Relaxed surfaces of In2BiTe (R-3m)

Miller indices refer to the conventional cell with roughly a = 4.4 Å, c = 22.5 Å. A slab's termination, or an adsorbate's site, needn't be the most stable one. Unless it was free, the lattice is the bulk crystal's, which may come from another functional.

A (10-17) slab (3 Bi, 6 In and 3 Te atoms), relaxed in RPBE with the first 6 atoms held:
12
Lattice="4.4541 0 0 -2.2271 11.758 0 0 0 21.2897" pbc="T T F"
In 0 5.151 9.096
Bi 2.227 2.953 9.712
In 0 0.755 10.328
Te 0 10.308 10.953
In 2.227 8.103 11.578
Bi 0 5.906 12.194
Bi 2.231 11.665 7.376
In 0.002 9.601 7.986
Te 2.225 7.381 8.437
In 2.226 3.728 12.611
Te -0.001 1.612 13.382
In -0.001 11.193 14.097

A (10-17) slab (3 Bi, 6 In and 3 Te atoms), relaxed in RPBE with the first 6 atoms held:
12
Lattice="4.4541 0 0 -2.2271 11.758 0 0 0 21.2897" pbc="T T F"
Bi 2.231 11.665 6.126
In 0.002 9.601 6.736
Te 2.225 7.381 7.187
In 0 5.151 7.846
Bi 2.227 2.953 8.462
In 0 0.755 9.078
Te -0.002 10.161 9.952
In 2.225 7.995 10.105
Bi -0.003 5.928 10.978
In 2.223 3.706 11.386
Te -0.005 1.58 12.095
In -0.004 11.213 13.03

A (10-17) slab with N added as an adsorbate (6 Bi, 12 In, 1 N and 6 Te atoms), relaxed in RPBE with the first 12 atoms held:
25
Lattice="8.9083 0 0 -2.2271 11.758 0 0 0 21.2897" pbc="T T F"
In -0.001 11.193 5.943
In 4.453 11.193 5.943
Te -0.001 1.612 6.658
Te 4.453 1.612 6.658
In 2.226 3.728 7.429
In 6.68 3.728 7.429
Bi 0 5.906 7.846
Bi 4.454 5.906 7.846
In 2.227 8.103 8.462
In 6.681 8.103 8.462
Te 0 10.308 9.087
Te 4.454 10.308 9.087
In 4.981 1.026 9.416
In 8.424 1.006 9.43
N 6.707 2.468 9.379
Bi 2.218 3.401 10.683
In -0.037 5.825 10.915
In 4.426 5.821 10.947
Bi 6.694 3.322 11.446
Te 2.204 7.706 11.805
Te 6.635 7.69 11.814
In -0.028 10.039 12.119
Bi 0.319 1.478 12.235
Bi 4.126 1.452 12.197
In 4.4 10.021 12.257

A (10-17) slab with H added as an adsorbate (6 Bi, 1 H, 12 In and 6 Te atoms), relaxed in RPBE with the first 12 atoms held:
25
Lattice="8.9083 0 0 -2.2271 11.758 0 0 0 21.2897" pbc="T T F"
Bi 2.231 11.665 6.126
Bi 6.685 11.665 6.126
In 0.002 9.601 6.736
In 4.456 9.601 6.736
Te 2.225 7.381 7.187
Te 6.68 7.381 7.187
In 0 5.151 7.846
In 4.454 5.151 7.846
Bi 2.227 2.953 8.462
Bi 6.681 2.953 8.462
In 0 0.755 9.078
In 4.454 0.755 9.078
Te 4.438 10.12 9.841
Te 0.01 10.125 9.949
In 2.269 7.906 10.135
In 6.643 7.968 10.159
In 6.703 4.547 10.941
In 2.23 4.357 11.063
Bi 4.436 6.304 11.849
Bi 0.034 6.356 11.811
Te -0.05 1.467 11.988
Te 4.453 1.491 11.99
In -0.018 11.596 12.519
In 4.406 11.116 12.982
H -0.004 10.541 13.91

A (01-13) slab (20 Bi, 40 In and 20 Te atoms), relaxed in r2SCAN+rVV10 with the first 30 atoms held:
80
Lattice="4.3555 0 0 0 49.0261 0 0 0 25.6134" pbc="T T F"
In 0 12.44 10.869
In 2.178 36.953 10.869
Te 0 2.054 11.134
Te 2.178 26.567 11.134
In 2.178 16.181 11.399
In 0 40.694 11.399
Bi 2.178 5.849 11.691
Bi 0 30.362 11.691
In 0 20.03 11.984
In 2.178 44.544 11.984
Te 0 9.645 12.249
Te 2.178 34.158 12.249
In 2.178 23.772 12.514
In 0 48.285 12.514
Bi 2.178 13.44 12.807
Bi 0 37.953 12.807
In 2.178 3.108 13.1
In 0 27.621 13.1
Te 0 17.235 13.364
Te 2.178 41.748 13.364
In 0 6.85 13.629
In 2.178 31.363 13.629
Bi 2.178 21.031 13.922
Bi 0 45.544 13.922
In 2.178 10.699 14.215
In 0 35.212 14.215
Te 2.178 0.313 14.48
Te 0 24.826 14.48
In 0 14.44 14.745
In 2.178 38.953 14.745
Bi 0 47.253 6.247
Te 2.178 2.597 7.054
Te 0 27.107 7.193
In 2.178 14.184 7.543
In 2.178 48.795 7.51
In 2.178 43.655 7.655
In 0 18.113 8.001
In 2.178 21.582 8.467
In 0 38.921 8.46
In 0 3.446 8.683
In 2.178 28.274 8.672
Te 0 36.154 8.833
Te 2.178 11.451 9.044
Bi 2.178 40.682 8.968
In 0 46.358 8.999
Bi 0 6.247 9.514
Bi 0 15.289 9.489
In 0 25.349 9.459
Bi 2.178 30.994 9.599
Te 0 43.612 9.979
Te 2.178 18.922 10.099
In 0 33.381 10.167
In 2.178 8.765 10.295
Bi 2.178 47.811 10.345
Bi 0 22.687 10.524
Bi 2.178 28.706 15.09
Bi 0 3.582 15.269
In 0 42.628 15.318
In 2.178 18.012 15.447
Te 0 32.471 15.514
Te 2.178 7.782 15.634
Bi 0 20.399 16.015
Bi 2.178 36.104 16.125
Bi 2.178 45.146 16.099
In 2.178 26.044 16.154
In 2.178 5.035 16.614
Bi 0 10.711 16.645
Te 0 39.942 16.57
Te 2.178 15.239 16.78
In 0 23.119 16.942
In 2.178 47.947 16.93
In 0 29.811 17.146
In 2.178 12.472 17.153
In 2.178 33.28 17.613
In 0 7.738 17.958
In 0 2.598 18.103
In 0 37.209 18.07
Te 2.178 24.286 18.42
Te 0 48.796 18.56
Bi 2.178 4.14 19.366

A (0 1 -1 14) slab (8 Bi, 16 In and 8 Te atoms), relaxed in r2SCAN+rVV10 with the first 10 atoms held:
32
Lattice="4.3555 0 0 0 19.0364 0 0 0 25.8936" pbc="T T F"
In 0 1.113 11.483
In 2.178 10.654 11.539
Te 0 4.14 12.229
Bi 2.178 13.658 12.229
In 2.178 16.662 12.919
In 0 7.167 12.975
Te 2.178 0.652 13.665
Bi 0 10.17 13.665
In 2.178 3.679 14.411
In 0 13.174 14.355
Bi 0 2.389 7.019
In 0 18.436 7.04
Te 2.178 14.385 7.916
In 0 8.033 8.556
In 2.178 17.139 8.652
Bi 2.178 1.525 8.926
Te 0 10.992 9.541
In 0 13.963 9.837
In 2.178 4.583 10.06
Te 2.178 7.567 10.808
Bi 0 17.164 10.756
Bi 2.178 6.665 15.137
Te 0 16.262 15.085
In 0 0.209 15.833
In 2.178 9.865 16.056
Te 2.178 12.836 16.353
Bi 0 3.267 16.968
In 0 6.689 17.242
In 2.178 15.795 17.337
Te 0 9.443 17.978
Bi 2.178 2.403 18.874
In 2.178 5.392 18.853

A (0 1 -1 14) slab (8 Bi, 16 In and 8 Te atoms), relaxed in r2SCAN+rVV10 with the first 12 atoms held:
32
Lattice="4.3555 0 0 0 19.0364 0 0 0 25.2596" pbc="T T F"
In 0 0.191 10.849
In 2.178 9.686 10.793
Bi 0 3.194 11.539
Te 2.178 12.713 11.539
In 0 6.198 12.229
In 2.178 15.739 12.285
Te 0 9.225 12.975
Bi 2.178 18.743 12.975
In 2.178 2.71 13.665
In 0 12.252 13.721
Te 2.178 5.737 14.411
Bi 0 15.255 14.411
Te 0 4.119 7.259
Bi 2.178 11.937 7.296
In 2.178 16.626 7.816
In 0 6.853 8.133
Bi 0 9.951 8.284
Te 2.178 0.568 8.836
In 2.178 3.55 9.17
In 0 13.217 9.262
Bi 2.178 6.748 10.133
Te 0 16.106 10.061
In 2.178 8.73 15.085
In 0 18.308 15.28
Te 0 2.367 15.822
Bi 2.178 11.651 16.305
In 2.178 15.074 16.493
In 0 5.421 16.661
Te 2.178 17.951 17.284
In 2.178 1.92 18.05
In 0 13.932 18.163
Bi 0 10.963 18.292

A (1 1 -2 18) slab (10 Bi, 20 In and 10 Te atoms), relaxed in r2SCAN+rVV10 with the first 14 atoms held:
40
Lattice="7.5439 0 0 2.5146 14.9422 0 0 0 25.077" pbc="T T F"
Te 2.515 4.981 10.954
Bi 3.772 12.453 10.954
In 7.544 0.279 11.456
In 8.801 7.78 11.509
Te 6.287 3.077 12.01
Bi 7.544 10.548 12.01
In 6.287 13.317 12.512
In 5.029 5.875 12.565
Te 2.515 1.173 13.067
Bi 3.772 8.644 13.067
In 1.257 3.971 13.621
In 2.515 11.413 13.568
Bi 7.544 6.739 14.123
Te 8.801 14.211 14.123
In 7.547 8.227 7.154
Bi 4.282 3.508 7.298
Te 6.47 11.043 7.898
Bi 1.683 1.913 8.209
In 3.775 6.062 8.573
Te 2.667 8.648 8.759
In 5.334 13.957 8.83
Bi 5.63 0.125 9.115
In 6.861 3.757 9.091
In 8.451 12.165 9.714
Te 6.364 6.782 9.786
In 5.128 9.737 10.231
In 3.732 2.218 10.376
In 5.07 2.032 14.701
In 6.188 9.455 14.846
Te 4.952 12.41 15.291
In 2.865 7.027 15.363
In 1.941 0.493 15.986
Bi 3.172 4.125 15.962
In 5.982 5.235 16.247
Te 8.649 10.544 16.318
In 7.541 13.13 16.504
Bi 7.119 2.337 16.868
Te 4.846 8.149 17.179
Bi 4.519 0.742 17.779
In 3.768 10.965 17.923

A (12-32) slab (16 Bi, 32 In and 16 Te atoms), relaxed in r2SCAN+rVV10 with the first 20 atoms held:
64
Lattice="8.8222 0 0 4.0795 19.0975 0 0 0 25.7686" pbc="T T F"
Te 2.04 8.555 11.471
Bi 6.451 8.555 11.471
Bi 4.079 18.104 11.471
Te 8.491 18.104 11.471
In 4.331 2.041 12.181
In 8.792 2.007 12.174
In 6.42 11.556 12.174
In 10.782 11.59 12.181
Bi 4.301 5.041 12.884
Te 8.712 5.041 12.884
Te 6.34 14.59 12.884
Bi 10.751 14.59 12.884
In 4.27 8.042 13.587
In 8.632 8.076 13.595
In 6.26 17.624 13.595
In 10.721 17.591 13.587
Bi 2.15 1.527 14.298
Te 6.561 1.527 14.298
Te 4.19 11.076 14.298
Bi 8.601 11.076 14.298
Bi 11.342 18.399 6.983
Te 2.089 9.39 7.373
In 4.831 1.942 7.701
In 8.496 2.951 7.868
In 6.339 12.642 7.886
Bi 10.775 15.487 7.958
In 10.837 12.265 8.059
Te 7.991 6.035 8.563
Te 6.254 15.709 8.594
In 5.11 18.494 8.624
In 4.171 9.12 9.393
In 8.719 9.269 9.359
Bi 3.679 4.828 9.686
In 10.641 18.751 9.729
Bi 2.151 2.105 9.801
Bi 8.587 12.393 10.134
In 8.726 15.434 10.132
Te 6.529 2.558 10.216
Te 4.211 12.121 10.193
In 3.857 15.245 10.29
In 10.042 5.884 10.507
In 6.54 5.607 11.04
In 8.512 14.025 14.729
In 5.01 13.747 15.262
In 2.373 4.386 15.478
In 6.326 4.197 15.637
Bi 6.465 7.239 15.635
Te 2.018 7.51 15.575
Te 8.524 17.074 15.552
In 4.411 0.881 16.04
Bi 4.079 17.526 15.968
Bi 11.373 14.803 16.083
In 6.333 10.362 16.409
In 10.881 10.511 16.376
In 1.12 1.138 17.144
Te 8.798 3.922 17.175
Te 7.061 13.596 17.205
In 4.215 7.366 17.71
Bi 4.277 4.144 17.811
In 8.713 6.99 17.882
In 6.556 16.681 17.901
In 10.221 17.69 18.068
Te 4.141 10.241 18.395
Bi 3.71 1.232 18.785

A (12-32) slab (24 Bi, 48 In and 24 Te atoms), relaxed in r2SCAN+rVV10 with the first 20 atoms held:
96
Lattice="8.8222 0 0 4.0795 19.0975 0 0 0 31.4228" pbc="T T F"
Bi 2.15 1.527 14.298
Te 6.561 1.527 14.298
Te 4.19 11.076 14.298
Bi 8.601 11.076 14.298
In 2.12 4.528 15.001
In 6.481 4.562 15.009
In 4.11 14.11 15.009
In 8.571 14.077 15.001
Te 2.04 7.562 15.711
Bi 6.451 7.562 15.711
Bi 4.079 17.111 15.711
Te 8.491 17.111 15.711
In 4.331 1.048 16.422
In 8.792 1.014 16.414
In 6.42 10.563 16.414
In 10.782 10.596 16.422
Bi 4.301 4.048 17.125
Te 8.712 4.048 17.125
Te 6.34 13.597 17.125
Bi 10.751 13.597 17.125
Bi 11.416 18.189 7.039
Te 2.349 9.612 7.32
In 5.795 2.008 7.432
In 5.897 12.813 7.639
In 8.735 3.055 7.938
In 10.88 12.381 8.195
Bi 10.483 15.465 8.237
Te 8.395 6.082 8.488
Te 6.196 15.701 8.739
In 5.173 18.496 8.678
Bi 2.58 2.129 9.317
In 8.838 9.258 9.253
Bi 3.963 4.944 9.529
In 4.122 9.288 9.551
Bi 8.324 12.284 9.761
In 10.711 18.691 9.8
Te 4.206 12.216 10.257
Te 6.764 2.515 10.367
In 3.759 15.349 10.373
In 1.572 6.088 10.508
In 8.471 15.222 10.633
In 6.677 5.705 10.859
Bi 6.456 8.656 11.336
Te 8.442 18.119 11.489
Te 1.993 8.76 11.579
Bi 4.152 18.127 11.589
In 0.634 2.089 11.675
In 10.458 11.862 12.023
In 4.308 2.015 12.17
In 6.429 11.655 12.266
Bi 4.293 5.046 12.729
Te 8.905 5.027 12.77
Bi 10.828 14.718 12.891
Te 6.401 14.632 13.001
In 4.381 8.072 13.535
In 10.636 17.712 13.571
In 8.597 8.077 13.654
In 6.306 17.602 13.704
In 4.224 7.071 17.719
In 10.756 16.596 17.769
In 8.717 6.961 17.852
In 6.149 16.601 17.888
Te 4.129 10.041 18.422
Bi 8.525 9.955 18.532
Bi 2.158 0.529 18.694
Te 6.368 0.548 18.653
In 4.102 13.018 19.157
In 2.143 3.561 19.253
In 8.894 12.811 19.4
In 5.817 3.486 19.748
Bi 6.379 6.546 19.834
Te 8.537 15.913 19.844
Te 2.089 6.554 19.934
Bi 4.074 16.017 20.087
In 12.675 18.968 20.564
In 2.06 9.451 20.79
In 8.958 18.585 20.915
In 6.771 9.324 21.049
Te 8.509 3.06 21.055
Te 6.324 12.457 21.166
In 8.641 5.982 21.623
Bi 11.029 12.389 21.662
Bi 2.488 0.631 21.894
In 6.409 15.385 21.872
Bi 3.87 3.447 22.105
In 10.514 15.415 22.17
In 5.357 6.177 22.745
Te 4.335 8.972 22.684
Te 10.958 18.591 22.934
Bi 8.87 9.208 23.186
In 8.472 12.292 23.228
In 6.538 2.521 23.485
In 4.634 11.86 23.783
In 9.478 3.568 23.991
Te 8.181 15.061 24.103
Bi 7.937 6.483 24.384

A (02-27) slab (14 Bi, 28 In and 14 Te atoms), relaxed in r2SCAN+rVV10 with the first 22 atoms held:
56
Lattice="4.3555 0 0 0 33.9184 0 0 0 25.7449" pbc="T T F"
In 2.178 8.371 10.842
In 0 25.331 10.842
Te 0 1.793 11.26
Te 2.178 18.752 11.26
In 0 12.174 11.679
In 2.178 29.133 11.679
Bi 2.178 5.543 12.066
Bi 0 22.502 12.066
In 2.178 15.872 12.454
In 0 32.831 12.454
Te 0 9.294 12.872
Te 2.178 26.253 12.872
In 2.178 2.715 13.291
In 0 19.674 13.291
Bi 2.178 13.044 13.679
Bi 0 30.003 13.679
In 0 6.414 14.066
In 2.178 23.373 14.066
Te 0 16.795 14.485
Te 2.178 33.754 14.485
In 2.178 10.216 14.903
In 0 27.175 14.903
Bi 0 32.093 6.146
Te 2.178 2.431 7.184
In 2.178 27.314 7.51
In 2.178 33.502 7.554
Te 0 20.545 8.106
In 2.178 14.303 8.268
In 0 9.428 8.592
In 0 3.203 8.838
In 0 30.952 8.792
Bi 2.178 24.499 8.952
In 0 18.026 9.417
Te 2.178 11.49 9.636
Te 0 28.169 9.644
In 2.178 21.625 9.82
Bi 0 5.917 9.885
Bi 0 15.222 10.34
Bi 2.178 32.295 10.302
Bi 0 3.251 15.443
Bi 2.178 20.324 15.405
In 0 13.922 15.925
Bi 2.178 29.63 15.86
Te 2.178 7.377 16.101
Te 0 24.056 16.109
In 2.178 17.52 16.328
Bi 0 11.047 16.793
In 2.178 32.343 16.907
In 2.178 4.595 16.953
In 2.178 26.119 17.153
In 0 21.244 17.477
Te 2.178 15.002 17.639
In 0 2.044 18.191
In 0 8.233 18.235
Te 0 33.116 18.561
Bi 2.178 3.454 19.599

A (0 1 -1 11) slab (14 Bi, 28 In and 14 Te atoms), relaxed in r2SCAN+rVV10 with the first 22 atoms held:
56
Lattice="4.3555 0 0 0 31.2296 0 0 0 26.7165" pbc="T T F"
In 0 1.448 11.196
In 2.178 17.062 11.196
Bi 0 4.502 11.607
Bi 2.178 20.117 11.607
In 0 7.556 12.018
In 2.178 23.171 12.018
Te 0 10.639 12.483
Te 2.178 26.254 12.483
In 0 13.721 12.947
In 2.178 29.336 12.947
Bi 2.178 1.161 13.358
Bi 0 16.776 13.358
In 2.178 4.215 13.769
In 0 19.83 13.769
Te 2.178 7.298 14.234
Te 0 22.913 14.234
In 2.178 10.38 14.698
In 0 25.995 14.698
Bi 2.178 13.435 15.109
Bi 0 29.05 15.109
In 0 0.874 15.52
In 2.178 16.489 15.52
Bi 0 10.997 7.267
Bi 2.178 23.996 7.331
Te 0 5.253 7.394
In 2.178 21.092 7.859
In 0 8.066 8.031
In 0 14.064 8.445
In 2.178 29.914 8.394
Te 2.178 1.675 9.146
Te 0 17.112 9.126
In 2.178 4.688 9.292
In 2.178 11.063 9.31
Bi 0 23.642 9.417
In 0 20.006 9.495
Bi 2.178 8.254 10.067
In 0 26.536 10.459
Te 2.178 13.673 10.642
Te 0 29.534 10.695
Te 0 4.018 16.022
Te 2.178 19.879 16.075
In 0 7.016 16.258
Bi 2.178 25.298 16.65
In 0 13.546 17.222
Bi 0 9.91 17.299
In 2.178 22.489 17.406
In 2.178 28.863 17.425
Te 2.178 0.647 17.57
Te 0 16.439 17.59
In 2.178 3.637 18.322
In 0 19.488 18.272
In 0 25.486 18.685
In 2.178 12.459 18.858
Te 0 28.298 19.323
Bi 2.178 9.556 19.385
Bi 0 22.555 19.449

A (11-23) slab (7 Bi, 14 In and 7 Te atoms), relaxed in r2SCAN+rVV10 with the first 10 atoms held:
28
Lattice="7.5439 0 0 -1.2573 7.5684 0 0 0 28.5468" pbc="T T F"
In 2.515 0.453 11.914
Te 5.029 2.218 12.444
In 0 3.982 12.974
Bi 2.515 5.688 13.487
In 5.029 7.395 14
Te 1.257 1.591 14.53
In 3.772 3.355 15.06
Bi 6.287 5.062 15.573
In 1.257 6.768 16.085
Te 5.029 0.964 16.615
Bi 0.375 6.495 6.477
Te 5.686 2.28 7.485
In 3.557 0.451 8.065
In 0.006 0.321 8.497
In 0.733 4.993 8.995
Te 1.797 2.341 9.696
In 4.674 3.594 9.896
Bi 3.22 6.176 10.3
Bi 6.408 6.24 11.026
In -0.358 3.079 17.691
Bi 2.464 4.397 17.723
In 4.905 6.206 18.353
Te 1.089 0.52 18.553
In 3.83 2.077 19.169
In 1.055 5.743 20.013
Bi 6.011 4.112 20.297
Te 3.45 7.451 20.809
In -0.148 1.416 21.292

A (11-23) slab (10 Bi, 20 In and 10 Te atoms), relaxed in r2SCAN+rVV10 with the first 10 atoms held:
40
Lattice="7.5439 0 0 -1.2573 7.5684 0 0 0 34.8038" pbc="T T F"
In 3.772 3.355 15.06
Bi 6.287 5.062 15.573
In 1.257 6.768 16.085
Te 5.029 0.964 16.615
In 0 2.729 17.146
Bi 2.515 4.435 17.658
In 5.029 6.142 18.171
Te 1.257 0.338 18.701
In 3.772 2.102 19.231
Bi 6.287 3.809 19.744
Bi 0.736 0.19 6.809
In 2.898 1.617 8.168
Te 5.247 3.35 8.437
In 0.112 5.592 8.832
Bi 3.002 6.681 9.07
In 6.771 0.953 9.216
Te 1.414 2.85 10.458
In 4.036 4.528 10.952
Bi 6.418 6.511 11.438
In 2.896 0.337 11.491
Te 5.05 2.218 12.58
In 0.049 3.997 13.001
Bi 2.553 5.77 13.496
In 5.087 7.433 14.055
Te 1.235 1.631 14.638
In 1.288 5.505 20.242
Te 3.812 7.273 20.68
In -0.028 1.43 21.265
Bi 2.469 3.121 21.864
In 4.956 4.934 22.278
Te -0.031 6.673 22.825
Bi 6.181 2.515 23.865
In 3.367 1.162 23.978
In 1.099 4.254 24.605
Te 3.58 6.175 24.768
In 0 0.185 25.355
In 4.78 3.807 26.198
Bi 2.21 2.154 26.588
Te -0.367 5.531 26.991
In 2.335 7.013 27.543

A (1 0 -1 10) slab (7 Bi, 14 In and 7 Te atoms), relaxed in r2SCAN+rVV10 with the first 12 atoms held:
28
Lattice="4.3555 0 0 0 14.5129 0 0 0 26.7314" pbc="T T F"
In 2.178 7.44 10.998
In 0 0.153 11.05
Te 0 5.43 11.966
Bi 2.178 12.687 11.966
In 2.178 3.421 12.934
In 0 10.707 12.882
Bi 0 1.442 13.85
Te 2.178 8.698 13.85
In 0 6.689 14.818
In 2.178 13.975 14.765
Bi 2.178 4.709 15.734
Te 0 11.966 15.734
In 0 7.847 5.993
In 2.178 0.792 7.322
Bi 2.178 6.562 8.046
Te 0 13.306 8.347
Bi 0 8.826 8.976
In 0 4.318 9.108
In 2.178 11.265 9.266
Te 2.178 2.246 10.126
In 2.178 10.098 16.414
In 0 2.503 16.777
Te 2.178 0.457 17.532
Bi 0 7.434 17.973
In 2.178 5.043 18.726
In 0 13.014 18.741
Bi 2.178 9.264 19.134
Te 0 3.311 19.596

A (1 1 -2 15) slab (9 Bi, 18 In and 9 Te atoms), relaxed in r2SCAN+rVV10 with the first 14 atoms held:
36
Lattice="7.5439 0 0 -1.2573 13.0806 0 0 0 25.0443" pbc="T T F"
In 3.772 4.842 10.574
Bi 2.515 7.642 10.85
In 1.257 10.442 11.127
Te 1.257 0.195 11.454
In 0 3.029 11.781
Bi 6.287 5.829 12.057
In 5.029 8.629 12.333
Te 3.772 11.463 12.66
In 3.772 1.216 12.987
Bi 2.515 4.016 13.264
In 1.257 6.817 13.54
Te 0 9.65 13.867
In 6.287 12.484 14.194
Bi 6.287 2.204 14.47
Bi 6.79 0.401 6.782
Bi 2.869 12.001 7.746
Te 5.172 5.582 7.941
In 6.336 3.031 7.961
In 1.775 0.708 8.553
In 3.954 9.293 8.758
Bi -0.683 9.963 8.752
Te 1.461 3.582 8.999
In -0.405 7.133 9.576
In 5.041 12.327 9.855
Te 5.114 2.006 10.42
In 4.939 4.982 14.99
Te 3.641 7.871 15.117
In 2.739 10.778 15.394
In 1.547 2.586 15.726
Te -0.179 6.237 16.314
In 6.154 8.849 16.358
Bi 0.726 12.778 16.554
In 4.639 1.145 16.761
Bi 5.164 11.563 17.103
Te 3.546 3.935 17.435
In 2.452 6.816 17.911

A (11-26) slab (14 Bi, 28 In and 14 Te atoms), relaxed in r2SCAN+rVV10 with the first 24 atoms held:
56
Lattice="8.8222 0 0 -4.3006 14.462 0 0 0 26.6089" pbc="T T F"
Bi 2.371 2.017 10.963
Te 6.782 2.017 10.963
Bi 0.221 9.248 10.963
Te 4.632 9.248 10.963
In 4.552 0.042 11.881
In 0.191 0.057 11.912
In -1.96 7.288 11.912
In 2.402 7.273 11.881
Bi 0.221 5.313 12.83
Te 4.632 5.313 12.83
Bi -1.929 12.544 12.83
Te 2.482 12.544 12.83
In 2.402 3.338 13.748
In 0.251 10.569 13.748
In 6.863 3.352 13.779
In 4.712 10.583 13.779
Bi 0.221 1.377 14.697
Te 4.632 1.377 14.697
Bi -1.929 8.608 14.697
Te 2.482 8.608 14.697
In 0.251 6.633 15.614
In 4.712 6.648 15.646
In -1.899 13.864 15.614
In 2.562 13.879 15.646
Bi 2.498 7.37 6.688
In 1.588 0.319 7.144
Te -0.518 2.539 7.147
Te -1.996 10.047 7.205
Bi 3.467 2.698 8.182
In 4.846 8.242 8.238
In 0.174 8.413 8.176
In 6.664 0.634 8.368
Te 6.848 6.183 8.948
Bi -0.004 13.481 8.977
Bi 2.356 5.533 9.067
Te 4.449 13.064 9.139
In 0.079 3.781 9.799
In -2.042 11.229 9.969
In 5.026 4.252 10.113
In 2.037 11.538 10.066
Te 0.257 12.033 16.44
Te 2.575 4.745 16.49
Bi 4.661 11.901 16.785
Bi 7.03 4.882 17.101
In 4.819 2.653 17.427
In -1.914 9.872 17.391
In -0.068 2.428 17.494
In 3.081 9.476 17.522
Te 2.406 1.069 18.335
Bi 6.687 0.482 18.499
Bi 5.149 7.485 18.553
Te 0.53 8.798 18.717
In 2.362 6.199 19.219
In -0.114 13.081 19.338
In -3.852 13.384 19.564
In -0.77 6.198 19.825
